Relaxed structures: SrSiAs2O8

Films of SrSiAs2O8 with (100) faces were cut to different thicknesses. Each has the bulk's composition, and bare surfaces. Indices refer to the conventional cell of the ordered crystal (C2/m). The in-plane lattice was held at the bulk's, and all atoms relaxed.

SrSiAs2O8 (C2/m), relaxed in PBEsol:
{"group": "C2/m", "cell": {"a": 7.9, "b": 5.22, "c": 7.3, "beta": 93.68}, "sites": [["As", "4i", 0.1335, 0.5, 0.3001], ["O", "4i", 0.1913, 0.5, 0.085], ["O", "4i", 0.2209, 0, 0.5206], ["O", "8j", 0.0053, 0.2356, 0.3194], ["Si", "2c", 0, 0, 0.5], ["Sr", "2a", 0, 0, 0]]}

SrSiAs2O8 (C2/m), relaxed in r2SCAN+D4:
{"group": "C2/m", "cell": {"a": 7.855, "b": 5.2, "c": 7.287, "beta": 94.17}, "sites": [["As", "4i", 0.1316, 0.5, 0.3], ["O", "4i", 0.1887, 0.5, 0.0861], ["O", "4i", 0.221, 0, 0.5223], ["O", "8j", 0.0046, 0.2365, 0.3204], ["Si", "2c", 0, 0, 0.5], ["Sr", "2a", 0, 0, 0]]}

The (100) surface of SrSiAs2O8 (C2/m), 3.9 Å film, relaxed in r2SCAN:
12
Lattice="7.3288 0 0 0 5.2074 0 0 0 16.4821" pbc="T T F"
As 2.24 0 6.7
O 0.58 0 6.804
O 5.12 2.604 7.109
O 2.779 1.4 7.458
O 2.779 3.807 7.458
Sr 0.255 2.604 8.241
Si 3.919 2.604 8.241
O 5.059 1.4 9.024
O 5.059 3.807 9.024
O 2.718 2.604 9.373
O 7.258 0 9.678
As 5.598 0 9.782

The (100) surface of SrSiAs2O8 (C2/m), 3.9 Å film, relaxed in PBEsol:
12
Lattice="7.2998 0 0 0 5.2196 0 0 0 16.4821" pbc="T T F"
As 2.206 0 6.716
O 0.537 0 6.823
O 5.083 2.61 7.068
O 2.726 1.411 7.518
O 2.726 3.809 7.518
Sr 0.254 2.61 8.241
Si 3.903 2.61 8.241
O 5.081 1.411 8.965
O 5.081 3.809 8.965
O 2.724 2.61 9.414
O 7.27 0 9.659
As 5.601 0 9.766

The (100) surface of SrSiAs2O8 (C2/m), 3.9 Å film, relaxed in r2SCAN+D4:
12
Lattice="7.2874 0 0 0 5.2001 0 0 0 16.4821" pbc="T T F"
As 2.214 0 6.706
O 0.555 0 6.805
O 5.086 2.6 7.096
O 2.75 1.398 7.473
O 2.75 3.802 7.473
Sr 0.253 2.6 8.241
Si 3.897 2.6 8.241
O 5.043 1.398 9.009
O 5.043 3.802 9.009
O 2.708 2.6 9.386
O 7.239 0 9.677
As 5.579 0 9.776

The (100) surface of SrSiAs2O8 (C2/m), 7.9 Å film, relaxed in r2SCAN:
24
Lattice="7.3288 0 0 0 5.2074 0 0 0 20.4237" pbc="T T F"
O 3.48 2.604 6.602
O 0.715 0 6.854
As 2.297 0 7.329
O 5.119 1.374 8.215
Si 3.779 2.604 8.248
O 5.119 3.833 8.215
O 2.47 1.332 8.436
Sr 0.163 2.604 8.413
O 2.47 3.876 8.436
As 5.349 0 9.201
O 6.969 0 9.622
O 3.891 2.604 10.002
O 4.201 0 10.421
O 1.123 2.604 10.802
As 2.743 2.604 11.222
Sr 0.601 0 12.011
O 5.622 1.272 11.988
O 5.622 3.935 11.988
Si 4.314 0 12.176
O 2.974 1.229 12.209
O 2.974 3.978 12.209
As 5.795 2.604 13.095
O 0.048 2.604 13.57
O 4.612 0 13.822

The (100) surface of SrSiAs2O8 (C2/m), 7.9 Å film, relaxed in PBEsol:
24
Lattice="7.2998 0 0 0 5.2196 0 0 0 20.4237" pbc="T T F"
O 3.407 2.61 6.611
O 0.694 0 6.881
As 2.302 0 7.311
O 5.109 1.385 8.193
O 5.109 3.835 8.193
Si 3.758 2.61 8.263
Sr 0.179 2.61 8.429
O 2.455 1.342 8.454
O 2.455 3.878 8.454
As 5.325 0 9.193
O 6.951 0 9.628
O 3.913 2.61 10.02
O 4.147 0 10.403
O 1.109 2.61 10.795
As 2.736 2.61 11.231
Sr 0.582 0 11.995
O 5.605 1.268 11.97
O 5.605 3.952 11.97
Si 4.302 0 12.161
O 2.951 1.225 12.23
O 2.951 3.994 12.23
As 5.759 2.61 13.113
O 0.067 2.61 13.543
O 4.653 0 13.813

The (100) surface of SrSiAs2O8 (C2/m), 7.9 Å film, relaxed in r2SCAN+D4:
24
Lattice="7.2874 0 0 0 5.2001 0 0 0 20.4237" pbc="T T F"
O 3.431 2.6 6.614
O 0.701 0 6.857
As 2.276 0 7.346
O 5.089 1.372 8.212
O 5.089 3.828 8.212
Si 3.751 2.6 8.256
Sr 0.155 2.6 8.416
O 2.447 1.327 8.456
O 2.447 3.873 8.456
As 5.319 0 9.2
O 6.938 0 9.622
O 3.879 2.6 10.008
O 4.168 0 10.416
O 1.109 2.6 10.802
As 2.728 2.6 11.223
Sr 0.604 0 12.007
O 5.6 1.273 11.968
O 5.6 3.927 11.968
Si 4.295 0 12.168
O 2.958 1.228 12.212
O 2.958 3.972 12.212
As 5.771 2.6 13.078
O 0.058 2.6 13.567
O 4.616 0 13.81

The (100) surface of SrSiAs2O8 (C2/m), 11.8 Å film, relaxed in r2SCAN:
36
Lattice="7.3288 0 0 0 5.2074 0 0 0 24.3653" pbc="T T F"
O 3.505 2.604 6.602
O 0.724 0 6.839
As 2.302 0 7.327
O 5.122 1.371 8.243
Si 3.788 2.604 8.248
O 5.122 3.836 8.243
O 2.474 1.333 8.425
Sr 0.156 2.604 8.371
O 2.474 3.874 8.425
As 5.357 0 9.236
O 6.962 0 9.677
O 3.865 2.604 10.009
O 4.205 0 10.451
O 1.041 2.604 10.73
As 2.647 2.604 11.157
Sr 0.509 0 12.183
Si 4.173 0 12.183
O 2.856 1.23 12.151
O 5.491 1.23 12.214
O 2.856 3.977 12.151
O 5.491 3.977 12.214
As 5.7 2.604 13.208
O 7.306 2.604 13.636
O 4.142 0 13.914
O 4.482 2.604 14.357
O 1.385 0 14.689
As 2.99 0 15.129
O 5.873 1.333 15.94
O 5.873 3.874 15.94
Sr 0.862 2.604 15.994
O 3.225 1.371 16.123
Si 4.559 2.604 16.117
O 3.225 3.836 16.123
As 6.045 0 17.039
O 0.294 0 17.527
O 4.842 2.604 17.763

The (100) surface of SrSiAs2O8 (C2/m), 11.8 Å film, relaxed in PBEsol:
36
Lattice="7.2998 0 0 0 5.2196 0 0 0 24.3653" pbc="T T F"
O 3.448 2.61 6.613
O 0.715 0 6.863
As 2.319 0 7.31
O 5.123 1.381 8.228
O 5.123 3.838 8.228
Si 3.779 2.61 8.265
O 2.469 1.345 8.442
Sr 0.181 2.61 8.381
O 2.469 3.875 8.442
As 5.346 0 9.236
O 6.956 0 9.692
O 3.89 2.61 10.028
O 4.165 0 10.442
O 1.023 2.61 10.725
As 2.638 2.61 11.158
Sr 0.507 0 12.183
Si 4.157 0 12.183
O 2.831 1.227 12.165
O 5.483 1.227 12.201
O 2.831 3.993 12.165
O 5.483 3.993 12.201
As 5.676 2.61 13.207
O 7.291 2.61 13.64
O 4.149 0 13.923
O 4.424 2.61 14.337
O 1.358 0 14.673
As 2.968 0 15.13
O 5.845 1.345 15.923
O 5.845 3.875 15.923
Sr 0.833 2.61 15.984
O 3.191 1.381 16.137
Si 4.535 2.61 16.1
O 3.191 3.838 16.137
As 5.995 0 17.056
O 0.299 0 17.502
O 4.866 2.61 17.753

The (100) surface of SrSiAs2O8 (C2/m), 11.8 Å film, relaxed in r2SCAN+D4:
36
Lattice="7.2874 0 0 0 5.2001 0 0 0 24.3653" pbc="T T F"
O 3.441 2.6 6.628
O 0.699 0 6.863
As 2.275 0 7.357
O 5.085 1.369 8.249
O 5.085 3.831 8.249
Si 3.753 2.6 8.269
Sr 0.144 2.6 8.382
O 2.446 1.329 8.46
O 2.446 3.871 8.46
As 5.321 0 9.244
O 6.925 0 9.685
O 3.847 2.6 10.027
O 4.164 0 10.453
O 1.02 2.6 10.741
As 2.624 2.6 11.17
Sr 0.506 0 12.183
Si 4.15 0 12.183
O 2.834 1.228 12.164
O 5.466 1.228 12.201
O 2.834 3.972 12.164
O 5.466 3.972 12.201
As 5.676 2.6 13.195
O 7.28 2.6 13.624
O 4.135 0 13.912
O 4.453 2.6 14.338
O 1.375 0 14.68
As 2.978 0 15.122
O 5.854 1.329 15.906
O 5.854 3.871 15.906
Sr 0.868 2.6 15.983
O 3.215 1.369 16.116
Si 4.546 2.6 16.096
O 3.215 3.831 16.116
As 6.025 0 17.009
O 0.313 0 17.502
O 4.859 2.6 17.737
